Relaxed point defects in NiPd2AlSi2 (Pnma)

Each is one defect in a periodic cell, named by the atoms that it adds and removes. Nearby atoms may have rearranged, and its site needn't be the most stable one. Unless it was free, the lattice is the bulk crystal's, which may come from another functional.

One Ni vacancy (Al16Ni15Pd32Si32), relaxed in r2SCAN:
95
Lattice="5.6042 -6.4946 0 11.2084 0 0 22.4169 0 18.4752" pbc="T T T"
Si 7.211 -4.077 0.498
Si 12.835 -4.028 0.469
Si 1.607 -0.794 0.498
Si 7.231 -0.843 0.469
Ni 11.247 -5.683 1.112
Ni 5.609 -2.505 1.121
Ni 11.213 -2.366 1.121
Pd 8.508 -5.683 1.732
Pd 14.112 -5.683 1.755
Pd 8.506 -2.426 1.795
Pd 14.11 -2.445 1.795
Si 15.875 -4.146 2.592
Si 10.317 -4.04 2.569
Si 4.713 -0.83 2.569
Si 10.271 -0.724 2.592
Al 12.248 -5.683 3.421
Al 17.868 -5.683 3.355
Al 6.634 -2.475 3.398
Al 12.238 -2.396 3.398
Pd 19.695 -4.061 4.203
Pd 14.064 -4.047 4.224
Pd 8.459 -0.824 4.224
Pd 14.091 -0.809 4.203
Pd 16.885 -4.075 5.043
Pd 11.282 -4.031 5.014
Pd 11.281 -0.796 5.043
Pd 16.886 -0.84 5.014
Al 15.044 -5.683 5.827
Al 20.671 -5.683 5.809
Al 9.457 -2.433 5.823
Al 15.061 -2.438 5.823
Si 18.714 -4.064 6.649
Si 13.11 -0.807 6.649
Si 13.101 -4.051 6.657
Si 18.705 -0.819 6.657
Pd 22.51 -5.683 7.448
Pd 16.905 -5.683 7.465
Pd 11.299 -2.435 7.472
Pd 16.903 -2.436 7.472
Ni 19.637 -5.683 8.132
Ni 25.231 -5.683 8.135
Ni 14.036 -2.432 8.134
Ni 19.64 -2.439 8.134
Si 15.648 -4.064 8.772
Si 21.256 -4.066 8.772
Si 15.652 -0.805 8.772
Si 21.252 -0.807 8.772
Si 17.948 -5.683 9.703
Si 23.549 -5.683 9.7
Si 17.997 -2.435 9.714
Si 23.602 -2.436 9.714
Ni 19.588 -4.094 10.343
Ni 25.194 -4.093 10.341
Ni 13.983 -0.777 10.343
Ni 19.589 -0.778 10.341
Pd 22.319 -4.043 11.015
Pd 27.925 -4.039 11.019
Pd 16.715 -0.828 11.015
Pd 22.32 -0.832 11.019
Si 20.523 -5.683 11.843
Si 26.133 -5.683 11.84
Si 20.505 -2.436 11.809
Si 26.109 -2.435 11.809
Al 24.169 -4.068 12.652
Al 29.769 -4.061 12.66
Al 18.565 -0.803 12.652
Al 24.164 -0.81 12.66
Pd 22.342 -2.449 13.446
Pd 27.946 -2.422 13.446
Pd 22.335 -5.683 13.465
Pd 27.943 -5.683 13.469
Pd 25.148 -5.683 14.262
Pd 30.731 -5.683 14.276
Pd 19.547 -2.431 14.259
Pd 25.152 -2.44 14.259
Al 32.569 -4.058 15.078
Al 26.981 -4.045 15.074
Al 21.377 -0.826 15.074
Al 26.965 -0.813 15.078
Si 34.506 -5.683 15.94
Si 23.367 -2.461 15.863
Si 28.972 -2.41 15.863
Si 28.883 -5.683 15.968
Pd 25.136 -4.151 16.713
Pd 30.72 -4.107 16.713
Pd 25.116 -0.764 16.713
Pd 30.74 -0.72 16.713
Ni 33.59 -3.953 17.384
Ni 27.998 -3.932 17.361
Ni 22.394 -0.939 17.361
Ni 27.986 -0.918 17.384
Si 32.075 -5.683 17.971
Si 26.302 -2.457 18.029
Si 31.906 -2.414 18.029
Si 37.809 -5.683 18.075
